Relaxed structures: Fm-3m Pb(110) on I41/amd SrCu2O2(100)

6 cells of Pb(110) on 2 of SrCu2O2(100), with [001] along [001]; the film is strained by +2.9% and −0.9% in the plane and −0.8% along its normal. The learned potential PET-MAD placed the film on the substrate, for up to three pairs of terminations. DFT then relaxed up to 6 Å on each side of the interface, with the rest of the substrate held and the rest of the film rigid, and the same atoms of each slab alone.

The interface (Cu56O56Pb42Sr28), relaxed in r2SCAN+rVV10:
182
Lattice="0 9.8326 0 -10.8364 0 0 0 0 43.2" pbc="T T F"
Cu -5.421 0.547 6.718
Cu -0.003 0.547 6.718
O -5.419 2.386 7.175
O -0.001 2.386 7.175
Cu -9.472 8.477 7.243
Cu -6.786 8.473 7.246
Cu -4.054 8.477 7.243
Cu -1.367 8.473 7.246
Sr -8.129 2.336 7.301
Sr -2.711 2.336 7.301
O -8.133 4.696 7.312
O -2.714 4.696 7.312
Sr -5.417 4.889 7.277
Sr 0.001 4.889 7.277
O -5.418 7.284 7.42
O 0 7.284 7.42
O -8.128 9.695 7.423
O -2.71 9.695 7.423
Cu -8.126 5.971 8.591
Cu -2.708 5.971 8.591
Cu -5.418 1.541 8.885
Cu 0 1.541 8.885
O -8.125 7.276 9.912
O -2.707 7.276 9.912
O -5.42 0.026 10.02
O -0.002 0.026 10.02
O -8.126 2.389 9.976
O -2.708 2.389 9.976
Cu -9.481 3.643 9.969
Cu -6.774 3.644 9.969
Cu -4.063 3.643 9.969
Cu -1.356 3.644 9.969
O -5.418 4.889 10.005
O 0 4.889 10.005
Sr -5.42 7.349 9.969
Sr -0.002 7.349 9.969
Sr -8.127 9.758 9.993
Sr -2.709 9.758 9.993
Cu -8.126 6.097 11.313
Cu -2.708 6.097 11.313
Cu -5.417 1.19 11.41
Cu 0.001 1.19 11.41
O -8.127 0.013 12.708
O -2.709 0.013 12.708
Sr -8.127 2.458 12.708
O -5.418 2.471 12.708
Sr -2.709 2.458 12.708
O 0 2.471 12.708
O -8.127 4.903 12.708
Sr -5.418 4.916 12.708
O -2.709 4.903 12.708
Sr 0 4.916 12.708
O -5.418 7.361 12.708
O 0 7.361 12.708
Cu -9.482 8.604 12.708
Cu -6.773 8.604 12.708
Cu -4.064 8.604 12.708
Cu -1.355 8.604 12.708
Cu -5.418 1.229 14.062
Cu 0 1.229 14.062
Cu -8.127 6.145 14.062
Cu -2.709 6.145 14.062
Sr -8.127 0 15.417
Sr -2.709 0 15.417
O -8.127 2.445 15.417
O -2.709 2.445 15.417
Cu -9.482 3.687 15.417
Cu -6.773 3.687 15.417
Cu -4.064 3.687 15.417
Cu -1.355 3.687 15.417
O -5.418 4.929 15.417
O 0 4.929 15.417
O -8.127 7.388 15.417
Sr -5.418 7.374 15.417
O -2.709 7.388 15.417
Sr 0 7.374 15.417
O -5.418 9.819 15.417
O 0 9.819 15.417
Cu -5.418 1.229 16.772
Cu 0 1.229 16.772
Cu -8.127 6.145 16.772
Cu -2.709 6.145 16.772
O -8.127 0.013 18.126
O -2.709 0.013 18.126
Sr -8.127 2.458 18.126
O -5.418 2.471 18.126
Sr -2.709 2.458 18.126
O 0 2.471 18.126
O -8.127 4.903 18.126
Sr -5.418 4.916 18.126
O -2.709 4.903 18.126
Sr 0 4.916 18.126
O -5.418 7.361 18.126
O 0 7.361 18.126
Cu -9.482 8.604 18.126
Cu -6.773 8.604 18.126
Cu -4.064 8.604 18.126
Cu -1.355 8.604 18.126
Cu -5.422 1.236 19.479
Cu -0.004 1.272 19.52
Cu -8.132 6.081 19.538
Cu -2.712 6.08 19.539
Cu -9.491 3.67 20.844
Cu -6.783 3.654 20.839
Cu -4.067 3.653 20.84
Cu -1.361 3.663 20.844
O -5.425 4.89 20.814
O -0.011 4.907 20.823
Sr -5.427 7.365 20.809
Sr -0.004 7.381 20.801
Sr -8.143 9.794 20.8
O -5.425 9.831 20.826
Sr -2.708 9.79 20.797
O -0.007 0.038 20.878
O -8.145 2.427 20.862
O -2.709 2.422 20.862
O -8.139 7.302 20.908
O -2.712 7.297 20.913
Cu -5.433 1.254 22.168
Cu -0.013 1.238 22.28
Cu -8.129 6.113 22.321
Cu -2.737 6.105 22.323
O -5.431 7.376 23.346
O -0.005 7.358 23.33
O -8.153 9.789 23.325
O -2.701 9.777 23.319
Sr -5.433 4.947 23.441
Sr -8.18 2.371 23.537
Sr -2.697 2.358 23.538
O -5.442 2.458 23.549
Sr -0.027 4.976 23.459
Cu -9.496 8.573 23.541
Cu -1.355 8.566 23.536
O -0.018 2.497 23.623
O -8.103 4.843 23.643
O -2.774 4.833 23.646
Cu -6.76 8.618 23.557
Cu -4.093 8.607 23.554
Cu -5.458 1.044 24.813
Cu -0.021 2.213 25.523
Pb -7.79 5.121 26.005
Pb -3.106 5.055 26.026
Pb -0.045 9.407 25.977
Pb -7.206 9.483 26.271
Pb -3.719 9.485 26.26
Pb -0.023 4.668 26.807
Pb -5.473 2.848 27.074
Pb -8.882 2.131 27.514
Pb -2.02 2.105 27.5
Pb -5.454 7.048 27.691
Pb -9.12 7.436 27.898
Pb -1.86 7.431 27.891
Pb -0.095 0.031 29.611
Pb -7.31 4.691 29.6
Pb -3.755 4.697 29.604
Pb -7.195 9.724 29.61
Pb -3.837 9.731 29.605
Pb -0.123 4.775 29.8
Pb -9.142 2.337 31.259
Pb -5.53 2.337 31.259
Pb -1.918 2.337 31.259
Pb -9.142 7.253 31.259
Pb -5.53 7.253 31.259
Pb -1.918 7.253 31.259
Pb -7.331 4.797 32.989
Pb -3.719 4.797 32.989
Pb -0.107 4.797 32.989
Pb -7.331 9.713 32.989
Pb -3.719 9.713 32.989
Pb -0.107 9.713 32.989
Pb -9.149 2.333 34.812
Pb -5.537 2.333 34.812
Pb -1.925 2.333 34.812
Pb -9.149 7.249 34.812
Pb -5.537 7.249 34.812
Pb -1.925 7.249 34.812
Pb -7.34 4.793 36.268
Pb -3.728 4.793 36.268
Pb -0.116 4.793 36.268
Pb -7.34 9.71 36.268
Pb -3.728 9.71 36.268
Pb -0.116 9.71 36.268

The strained slab of Fm-3m Pb(110) alone (Pb42), relaxed in r2SCAN+rVV10:
42
Lattice="0 9.8326 0 -10.8364 0 0 0 0 24" pbc="T T F"
Pb -7.366 4.771 7.043
Pb -3.754 4.771 7.043
Pb -0.142 4.771 7.043
Pb -7.366 9.687 7.043
Pb -3.754 9.687 7.043
Pb -0.142 9.687 7.043
Pb -9.169 2.311 8.475
Pb -5.557 2.311 8.475
Pb -1.945 2.311 8.475
Pb -9.169 7.227 8.475
Pb -5.557 7.227 8.475
Pb -1.945 7.227 8.475
Pb -7.36 4.771 10.282
Pb -3.748 4.771 10.282
Pb -0.135 4.771 10.282
Pb -7.36 9.687 10.282
Pb -3.748 9.687 10.282
Pb -0.135 9.687 10.282
Pb -9.165 2.313 12.015
Pb -5.553 2.313 12.015
Pb -1.94 2.313 12.015
Pb -9.165 7.229 12.015
Pb -5.553 7.229 12.015
Pb -1.94 7.229 12.015
Pb -7.354 4.772 13.745
Pb -3.742 4.772 13.745
Pb -0.13 4.772 13.745
Pb -7.354 9.689 13.745
Pb -3.742 9.689 13.745
Pb -0.13 9.689 13.745
Pb -9.172 2.308 15.568
Pb -5.56 2.308 15.568
Pb -1.948 2.308 15.568
Pb -9.172 7.225 15.568
Pb -5.56 7.225 15.568
Pb -1.948 7.225 15.568
Pb -7.363 4.769 17.024
Pb -3.751 4.769 17.024
Pb -0.139 4.769 17.024
Pb -7.363 9.685 17.024
Pb -3.751 9.685 17.024
Pb -0.139 9.685 17.024
